Relaxed surfaces of BiBr2Cl (C2/m)

Miller indices refer to the conventional cell with roughly a = 7.5 Å, b = 12.4 Å, c = 7.5 Å, beta = 108.7°. A slab's termination, or an adsorbate's site, needn't be the most stable one. Unless it was free, the lattice is the bulk crystal's, which may come from another functional.

A (001) slab (6 Bi, 12 Br and 6 Cl atoms), relaxed in r2SCAN+rVV10:
24
Lattice="6.9657 0 0 -3.3798 6.0908 0 0 0 30.1807" pbc="T T F"
Br 2.947 1.003 7.043
Br -0.552 3.063 7.043
Cl 3.076 5.225 7.166
Bi 5.262 1.036 8.723
Bi -1.647 5.104 8.723
Cl 0.546 0.928 10.285
Br 4.117 3.081 10.367
Br 0.696 5.095 10.367
Br 5.306 1.094 13.45
Cl 1.911 3.246 13.526
Br -1.618 5.17 13.45
Bi 4.158 3.137 15.09
Bi 0.726 5.158 15.09
Br 2.958 1.11 16.73
Br -0.464 3.125 16.73
Cl 2.972 5.049 16.655
Br 4.187 3.2 19.814
Br 0.767 5.214 19.814
Cl 0.751 1.276 19.896
Bi 3.002 1.168 21.458
Bi -0.435 3.191 21.458
Cl 1.808 3.07 23.015
Br 5.317 1.201 23.138
Br -1.53 5.232 23.138

A (001) slab (8 Bi, 16 Br and 8 Cl atoms), relaxed in r2SCAN+rVV10 with the first 10 atoms held:
32
Lattice="6.9657 0 0 -3.3798 6.0908 0 0 0 36.4248" pbc="T T F"
Bi 4.159 3.137 15.09
Bi 0.725 5.158 15.09
Cl 2.968 5.042 16.635
Br 2.957 1.11 16.707
Br -0.465 3.124 16.707
Br 4.204 3.227 19.718
Br 0.782 5.242 19.718
Cl 0.771 1.31 19.79
Bi 3.015 1.193 21.334
Bi -0.419 3.215 21.334
Br 2.954 0.997 7.047
Br -0.561 3.067 7.047
Cl 3.08 5.232 7.177
Bi 5.263 1.041 8.731
Bi -1.644 5.107 8.731
Cl 0.553 0.94 10.283
Br 4.123 3.085 10.378
Br 0.697 5.102 10.378
Br 5.291 1.094 13.437
Br -1.611 5.157 13.437
Cl 1.917 3.255 13.521
Cl 1.823 3.096 22.903
Br 5.35 1.194 22.987
Br -1.552 5.258 22.987
Br 3.042 1.249 26.047
Br -0.384 3.266 26.047
Cl 3.186 5.412 26.142
Bi 5.383 1.245 27.693
Bi -1.524 5.311 27.693
Cl 0.659 1.119 29.248
Br 4.301 3.285 29.378
Br 0.786 5.355 29.378
